Relaxed structures from a DFT study of a free-standing (101) film of 6 cation layers cut from polar orthorhombic (Pca21) HfO2; polar axis c, with 1 × (F⁻ added on the positive face and O replaced by F on the negative face) per 36 Å² cell

They can include metastable forms, forms that only their symmetry keeps from distorting, and reference structures, such as a clean host or a free molecule. Many lattices were held, and may come from another functional. Learned potentials proposed many of the starting structures, and made any amorphous part.

A film (2 F, 12 Hf and 23 O atoms), relaxed in r2SCAN+rVV10:
37
Lattice="5.0147 0 0 0 7.2581 0 0 0 25.8" pbc="T T F"
O 1.854 5.938 6.988
F 4.461 1.014 7.418
O 2.057 2.294 7.748
Hf 1.245 4.289 7.921
Hf 1.285 0.371 7.984
O 4.347 3.889 8.134
O 0.513 6.045 9.08
Hf 3.634 2.295 9.312
O 2.761 0.191 9.473
O 2.239 4.022 9.64
O 0.401 1.396 9.73
Hf 3.774 5.552 9.893
O 4.588 3.902 10.722
Hf 1.367 0.327 11.26
O 2.765 2.046 11.282
O 2.301 5.599 11.514
O 4.611 6.583 11.516
Hf 1.354 3.669 11.626
O 0.445 1.94 12.363
O 2.311 0.216 13.137
Hf 3.653 5.71 13.165
Hf 3.696 1.782 13.298
O 2.768 3.691 13.345
O 0.401 4.601 13.326
O 4.605 0.049 14.111
Hf 1.407 3.847 15.001
O 2.629 5.682 15.024
O 2.247 1.826 15.071
O 4.752 2.572 15.115
Hf 1.21 7.214 15.31
O 0.35 5.296 15.993
Hf 3.537 1.897 16.594
O 4.905 0.417 16.827
O 2.792 3.792 16.813
O 2.455 0.171 17.018
Hf 3.695 5.797 16.974
F 4.041 5.415 18.812

A film (2 F, 12 Hf and 23 O atoms), relaxed in r2SCAN+rVV10:
37
Lattice="5.0147 0 0 0 7.2581 0 0 0 26.1" pbc="T T F"
F 0.442 0.425 7.013
O 2.625 5.723 8.351
O 2.295 2.141 8.49
Hf 1.471 0.205 8.636
Hf 1.4 4.054 8.574
O 4.553 3.505 8.769
O 0.383 5.881 9.349
Hf 3.69 2.245 10.142
O 0.398 1.175 10.212
O 2.802 0.201 10.314
O 2.214 3.917 10.336
Hf 3.704 5.528 10.321
O 4.579 3.899 11.319
Hf 1.373 0.315 11.952
O 2.72 2.08 12.044
O 4.669 6.485 12.04
O 2.284 5.588 12.131
Hf 1.318 3.691 12.312
O 0.367 1.928 12.949
Hf 3.694 5.706 13.691
O 2.342 0.22 13.793
Hf 3.681 1.791 14.028
O 2.762 3.708 14.04
O 0.373 4.55 13.995
O 4.676 0.006 14.66
O 2.653 5.75 15.616
Hf 1.406 3.788 15.684
O 2.285 1.811 15.793
O 4.787 2.494 15.848
Hf 1.209 0.028 15.944
O 0.363 5.257 16.637
O 4.86 0.279 17.412
O 2.724 3.871 17.401
Hf 3.605 5.733 17.366
Hf 3.617 1.865 17.461
O 2.443 0.1 17.738
F 4.395 2.579 19.087

A film (2 F, 12 Hf and 23 O atoms), relaxed in r2SCAN+rVV10:
37
Lattice="5.0147 0 0 0 7.2581 0 0 0 27" pbc="T T F"
F 1.404 4.208 6.996
Hf 1.358 4.082 8.904
O 2.248 2.066 9.013
O 2.667 5.825 9.009
O 4.577 3.371 9.242
Hf 1.534 0.2 9.359
O 0.273 5.892 9.68
Hf 3.682 2.301 10.655
O 0.352 1.126 10.817
O 2.258 3.941 10.818
O 2.746 0.217 10.937
Hf 3.698 5.531 10.873
O 4.628 3.911 11.798
Hf 1.334 0.343 12.585
O 2.732 2.105 12.599
O 4.665 6.487 12.603
O 2.297 5.613 12.696
Hf 1.36 3.737 12.798
O 0.385 1.986 13.501
Hf 3.682 5.733 14.302
O 2.337 0.235 14.388
Hf 3.689 1.839 14.533
O 0.399 4.612 14.522
O 2.777 3.751 14.562
O 4.674 0.071 15.226
Hf 1.426 3.894 16.201
O 2.662 5.72 16.22
O 2.252 1.868 16.282
O 4.761 2.605 16.322
Hf 1.23 7.235 16.501
O 0.371 5.337 17.19
Hf 3.541 1.936 17.807
O 4.905 0.448 17.997
O 2.803 3.831 18.023
O 2.461 0.208 18.223
Hf 3.706 5.835 18.165
F 4.066 5.459 20.004

A film (2 F, 12 Hf and 23 O atoms), relaxed in r2SCAN+rVV10:
37
Lattice="5.0147 0 0 0 7.2581 0 0 0 26.5" pbc="T T F"
F 0.508 0.399 7.012
O 2.652 5.736 8.391
O 2.314 2.15 8.52
Hf 1.427 4.065 8.603
Hf 1.493 0.21 8.665
O 4.587 3.495 8.776
O 0.405 5.886 9.392
O 0.413 1.176 10.235
Hf 3.715 2.259 10.159
O 2.821 0.217 10.344
O 2.243 3.931 10.367
Hf 3.722 5.552 10.372
O 4.606 3.91 11.336
Hf 1.384 0.321 11.977
O 2.739 2.087 12.066
O 4.676 6.511 12.101
O 2.308 5.605 12.164
Hf 1.34 3.716 12.334
O 0.391 1.945 12.959
O 2.333 0.22 13.836
Hf 3.684 5.728 13.777
Hf 3.698 1.807 14.003
O 2.781 3.728 14.045
O 0.405 4.603 14.022
O 4.656 0.056 14.736
Hf 1.444 3.874 15.701
O 2.668 5.705 15.698
O 2.268 1.843 15.757
O 4.779 2.583 15.799
Hf 1.236 7.219 15.978
O 0.386 5.317 16.685
Hf 3.559 1.912 17.281
O 4.921 0.427 17.49
O 2.814 3.809 17.496
Hf 3.716 5.82 17.646
O 2.473 0.192 17.7
F 4.051 5.439 19.488

A film (2 F, 12 Hf and 23 O atoms), relaxed in r2SCAN+rVV10:
37
Lattice="5.0147 0 0 0 7.2581 0 0 0 26.6" pbc="T T F"
F 0.691 0.314 6.984
O 4.535 3.017 8.575
O 2.471 5.644 8.687
Hf 1.357 0.134 8.761
O 2.115 2.095 8.79
Hf 1.14 3.983 9.028
O 0.092 5.826 9.227
Hf 3.663 2.18 10.153
O 0.282 0.965 10.402
O 2.702 0.197 10.503
Hf 3.624 5.608 10.5
O 2.459 3.898 10.588
O 4.963 3.847 10.974
Hf 1.326 0.317 12.125
O 2.738 2.066 12.228
O 4.667 6.394 12.243
O 2.271 5.598 12.345
Hf 1.38 3.681 12.446
O 0.335 1.97 13.049
Hf 3.65 5.732 13.942
O 2.296 0.224 14.002
Hf 3.663 1.806 14.141
O 0.35 4.542 14.117
O 2.762 3.731 14.192
O 4.644 0.062 14.848
Hf 1.393 3.874 15.821
O 2.62 5.708 15.848
O 2.233 1.852 15.9
O 4.748 2.575 15.951
Hf 1.203 7.231 16.118
O 0.324 5.321 16.784
Hf 3.515 1.92 17.427
O 4.871 0.422 17.619
O 2.768 3.814 17.638
O 2.428 0.196 17.848
Hf 3.674 5.823 17.783
F 4.044 5.426 19.616
